Relaxed surfaces of FYSi (P4/nmm)

Miller indices refer to the conventional cell with roughly a = 3.9 Å, c = 7.1 Å. A slab's termination, or an adsorbate's site, needn't be the most stable one. Unless it was free, the lattice is the bulk crystal's, which may come from another functional.

A (001) slab (4 F, 4 Si and 4 Y atoms), relaxed in r2SCAN with the first 4 atoms held:
12
Lattice="3.7819 0 0 0 3.7819 0 0 0 30.2738" pbc="T T F"
Y 1.891 0 13.607
F 0 0 15.137
F 1.891 1.891 15.137
Y 0 1.891 16.667
F 1.891 1.891 7.983
Y 0 1.891 9.131
Si 0 0 11.368
Si 1.891 1.891 11.45
Si 0 0 18.824
Si 1.891 1.891 18.905
Y 1.891 0 21.143
F 0 0 22.29

A (001) slab (4 F, 4 Si and 4 Y atoms), relaxed in r2SCAN with the first 5 atoms held:
12
Lattice="3.7819 0 0 0 3.7819 0 0 0 28.0602" pbc="T T F"
Si 0 0 12.923
Si 1.891 1.891 12.923
Y 1.891 0 15.137
F 0 0 16.667
F 1.891 1.891 16.667
Y 1.891 0 7.683
F 0 0 9.175
F 1.891 1.891 9.175
Y 0 1.891 10.717
Y 0 1.891 18.185
Si 0 0 20.406
Si 1.891 1.891 20.406
